Relaxed structures: Ba3Sc4O9

In Ba3Sc4O9, every Sc atom was replaced by Ga, In, La or Lu. Each began in the structure of Ba3Sc4O9, and the atoms and the lattice relaxed within its symmetry.

Ba3Sc4O9 (R-3), relaxed in r2SCAN:
{"group": "R-3", "cell": {"a": 5.791, "c": 23.805}, "sites": [["Ba", "3a", 0, 0, 0], ["Ba", "6c", 0, 0, 0.4213], ["O", "9e", 0, 0.5, 0], ["O", "18f", 0.0111, 0.4815, 0.4438], ["Sc", "6c", 0, 0, 0.1577], ["Sc", "6c", 0, 0, 0.2821]]}

Ba3Sc4O9 (R-3), relaxed in r2SCAN+rVV10:
{"group": "R-3", "cell": {"a": 5.771, "c": 23.728}, "sites": [["Ba", "3a", 0, 0, 0], ["Ba", "6c", 0, 0, 0.4216], ["O", "9e", 0, 0.5, 0], ["O", "18f", 0.0107, 0.5276, 0.4437], ["Sc", "6c", 0, 0, 0.1579], ["Sc", "6c", 0, 0, 0.2822]]}

Ba3Ga4O9 (R-3m), unstable to distortion according to a learned potential, relaxed in PBEsol:
{"group": "R-3m", "cell": {"a": 5.559, "c": 22.634}, "sites": [["Ba", "3a", 0, 0, 0], ["Ba", "6c", 0, 0, 0.4244], ["Ga", "6c", 0, 0, 0.1596], ["Ga", "6c", 0, 0, 0.2833], ["O", "9e", 0, 0.5, 0], ["O", "18h", 0.0153, 0.5076, 0.4441]]}

Ba3Ga4O9 (R-3m), unstable to distortion according to a learned potential, relaxed in r2SCAN+rVV10:
{"group": "R-3m", "cell": {"a": 5.559, "c": 22.582}, "sites": [["Ba", "3a", 0, 0, 0], ["Ba", "6c", 0, 0, 0.425], ["Ga", "6c", 0, 0, 0.1593], ["Ga", "6c", 0, 0, 0.2835], ["O", "9e", 0, 0.5, 0], ["O", "18h", 0.0155, 0.5077, 0.4442]]}

Ba3In4O9 (R-3), relaxed in PBEsol:
{"group": "R-3", "cell": {"a": 5.891, "c": 24.415}, "sites": [["Ba", "3a", 0, 0, 0], ["Ba", "6c", 0, 0, 0.4194], ["In", "6c", 0, 0, 0.159], ["In", "6c", 0, 0, 0.2815], ["O", "9e", 0, 0.5, 0], ["O", "18f", 0.0143, 0.5657, 0.4443]]}

Ba3In4O9 (R-3), relaxed in r2SCAN+rVV10:
{"group": "R-3", "cell": {"a": 5.89, "c": 24.368}, "sites": [["Ba", "3a", 0, 0, 0], ["Ba", "6c", 0, 0, 0.4201], ["In", "6c", 0, 0, 0.1591], ["In", "6c", 0, 0, 0.2818], ["O", "9e", 0, 0.5, 0], ["O", "18f", 0.0135, 0.4558, 0.4441]]}

Ba3La4O9 (R-3), unstable to distortion according to a learned potential, relaxed in PBEsol:
{"group": "R-3", "cell": {"a": 6.322, "c": 26.883}, "sites": [["Ba", "3a", 0, 0, 0], ["Ba", "6c", 0, 0, 0.4139], ["La", "6c", 0, 0, 0.1545], ["La", "6c", 0, 0, 0.2797], ["O", "9e", 0, 0.5, 0], ["O", "18f", 0.0147, 0.4009, 0.4457]]}

Ba3La4O9 (R-3), unstable to distortion according to a learned potential, relaxed in r2SCAN+rVV10:
{"group": "R-3", "cell": {"a": 6.358, "c": 27.005}, "sites": [["Ba", "3a", 0, 0, 0], ["Ba", "6c", 0, 0, 0.4143], ["La", "6c", 0, 0, 0.1546], ["La", "6c", 0, 0, 0.2799], ["O", "9e", 0, 0.5, 0], ["O", "18f", 0.0135, 0.4014, 0.4455]]}

Ba3Lu4O9 (R-3), relaxed in PBEsol:
{"group": "R-3", "cell": {"a": 5.96, "c": 24.765}, "sites": [["Ba", "3a", 0, 0, 0], ["Ba", "6c", 0, 0, 0.4186], ["Lu", "6c", 0, 0, 0.157], ["Lu", "6c", 0, 0, 0.2813], ["O", "9e", 0, 0.5, 0], ["O", "18f", 0.0138, 0.5725, 0.4448]]}

Ba3Lu4O9 (R-3), relaxed in r2SCAN+rVV10:
{"group": "R-3", "cell": {"a": 5.978, "c": 24.785}, "sites": [["Ba", "3a", 0, 0, 0], ["Ba", "6c", 0, 0, 0.4192], ["Lu", "6c", 0, 0, 0.1572], ["Lu", "6c", 0, 0, 0.2816], ["O", "9e", 0, 0.5, 0], ["O", "18f", 0.0132, 0.4452, 0.4447]]}

Ba3In4O9 (R-3), held on the lattice of Ba3Sc4O9, relaxed in r2SCAN:
{"group": "R-3", "cell": {"a": 5.791, "c": 23.806}, "sites": [["Ba", "3a", 0, 0, 0], ["Ba", "6c", 0, 0, 0.4215], ["In", "6c", 0, 0, 0.1594], ["In", "6c", 0, 0, 0.282], ["O", "9e", 0, 0.5, 0], ["O", "18f", 0.0108, 0.4553, 0.4435]]}

Ba3In4O9 (R-3), held on the lattice of Ba3Sc4O9, relaxed in PBEsol:
{"group": "R-3", "cell": {"a": 5.749, "c": 23.668}, "sites": [["Ba", "3a", 0, 0, 0], ["Ba", "6c", 0, 0, 0.4212], ["In", "6c", 0, 0, 0.1596], ["In", "6c", 0, 0, 0.2819], ["O", "9e", 0, 0.5, 0], ["O", "18f", 0.0097, 0.4493, 0.4433]]}

Ba3In4O9 (R-3), held on the lattice of Ba3Sc4O9, relaxed in r2SCAN+rVV10:
{"group": "R-3", "cell": {"a": 5.771, "c": 23.728}, "sites": [["Ba", "3a", 0, 0, 0], ["Ba", "6c", 0, 0, 0.4217], ["In", "6c", 0, 0, 0.1596], ["In", "6c", 0, 0, 0.2821], ["O", "9e", 0, 0.5, 0], ["O", "18f", 0.0101, 0.4558, 0.4433]]}
